Relaxed crystal structures

BiInS3 (P21/m), relaxed in r2SCAN+rVV10:
{"group": "P2_1/m", "cell": {"a": 6.53, "b": 3.891, "c": 9.787, "beta": 92.89}, "sites": [["Bi", "2e", 0.1101, 0.25, 0.3516], ["In", "2e", 0.7432, 0.25, 0.9943], ["S", "2e", 0.07, 0.25, 0.8514], ["S", "2e", 0.428, 0.25, 0.1477], ["S", "2e", 0.7479, 0.25, 0.4785]]}

CsAlS3 (P21/c), relaxed in r2SCAN+rVV10:
{"group": "P2_1/c", "cell": {"a": 7.508, "b": 12.481, "c": 6.256, "beta": 107.63}, "sites": [["Cs", "4e", 0.7433, 0.0833, 0.2119], ["Al", "4e", 0.1891, 0.2302, 0.1377], ["S", "4e", 0.0171, 0.1722, 0.8014], ["S", "4e", 0.4458, 0.3247, 0.128], ["S", "4e", 0.2975, 0.4169, 0.8474]]}

CsAsS3 (Immm), relaxed in r2SCAN+rVV10:
{"group": "Immm", "cell": {"a": 9.728, "b": 8.608, "c": 7.217}, "sites": [["Cs", "4h", 0, 0.235, 0.5], ["As", "4e", 0.1617, 0, 0], ["S", "4g", 0, 0.1922, 0], ["S", "8m", 0.271, 0, 0.2503]]}

CsVS3 (Immm), relaxed in r2SCAN+rVV10:
{"group": "Immm", "cell": {"a": 9.867, "b": 8.546, "c": 7.103}, "sites": [["Cs", "4h", 0, 0.2383, 0.5], ["V", "4e", 0.1508, 0, 0], ["S", "4g", 0, 0.1955, 0], ["S", "8m", 0.2671, 0, 0.2438]]}

RbAsS3 (Immm), relaxed in r2SCAN+rVV10:
{"group": "Immm", "cell": {"a": 9.53, "b": 8.318, "c": 7.058}, "sites": [["Rb", "4h", 0, 0.2388, 0.5], ["As", "4e", 0.164, 0, 0], ["S", "4g", 0, 0.1993, 0], ["S", "8m", 0.2758, 0, 0.2555]]}

CsAsS3 (C2/m), relaxed in r2SCAN+rVV10:
{"group": "C2/m", "cell": {"a": 7.706, "b": 7.806, "c": 10.297, "beta": 92.24}, "sites": [["Cs", "4i", 0.7435, 0, 0.3271], ["As", "4i", 0.2206, 0, 0.1269], ["S", "4i", 0.2283, 0, 0.3371], ["S", "8j", 0.0218, 0.2233, 0.0993]]}

FrAsS3 (Immm), relaxed in r2SCAN+rVV10:
{"group": "Immm", "cell": {"a": 9.847, "b": 8.821, "c": 7.322}, "sites": [["Fr", "4h", 0, 0.2353, 0.5], ["As", "4e", 0.1601, 0, 0], ["S", "4g", 0, 0.1875, 0], ["S", "8m", 0.2681, 0, 0.2468]]}

CsSeS3 (C2), relaxed in r2SCAN+rVV10:
{"group": "C2", "cell": {"a": 7.467, "b": 6.789, "c": 12.879, "beta": 97.64}, "sites": [["Cs", "4c", 0.1439, 0.127, 0.3452], ["Se", "4c", -0.1044, -0.1097, 0.0623], ["S", "4c", 0.6189, 0.1304, 0.3973], ["S", "4c", 0.6836, 1.1134, 0.2485], ["S", "4c", 0.957, 0.5996, 0.138]]}

CsSeS3 (P1), relaxed in r2SCAN+rVV10:
{"group": "P1", "cell": {"a": 5.285, "b": 4.813, "c": 12.66, "alpha": 90.49, "beta": 97.68, "gamma": 84.48}, "sites": [["Cs", "1a", 0.0169, 0.2709, 0.3452], ["Cs", "1a", 0.6591, 1.1534, 0.6357], ["Se", "1a", -0.0125, 0.8353, 0.0571], ["Se", "1a", 0.1537, 1.1003, 0.9283], ["S", "1a", 0.4928, 0.7321, 0.3952], ["S", "1a", 0.1792, 0.7011, 0.5843], ["S", "1a", 0.5547, 0.8221, 0.2433], ["S", "1a", 0.1445, 0.5706, 0.7347], ["S", "1a", 0.3445, 0.5915, 0.1318], ["S", "1a", 0.3786, 0.7672, 0.85]]}

CsAsS3 (P21), relaxed in r2SCAN+rVV10:
{"group": "P2_1", "cell": {"a": 4.673, "b": 7.678, "c": 8.374, "beta": 99.25}, "sites": [["Cs", "2a", 0.0638, 0, 0.1937], ["As", "2a", 0.2808, 0.0406, 0.7557], ["S", "2a", 0.0968, 0.4014, 0.4156], ["S", "2a", 0.4033, 0.5917, 0.437], ["S", "2a", 0.4858, 0.8343, 0.9008]]}

CsAsS3 (Cmce), relaxed in r2SCAN+rVV10:
{"group": "Cmce", "cell": {"a": 7.763, "b": 7.68, "c": 20.595}, "sites": [["Cs", "8f", 0, 0.7256, 0.1642], ["As", "8f", 0, 0.214, 0.0635], ["S", "8f", 0, 0.2109, 0.1686], ["S", "16g", 0.2249, 0.0159, 0.0496]]}
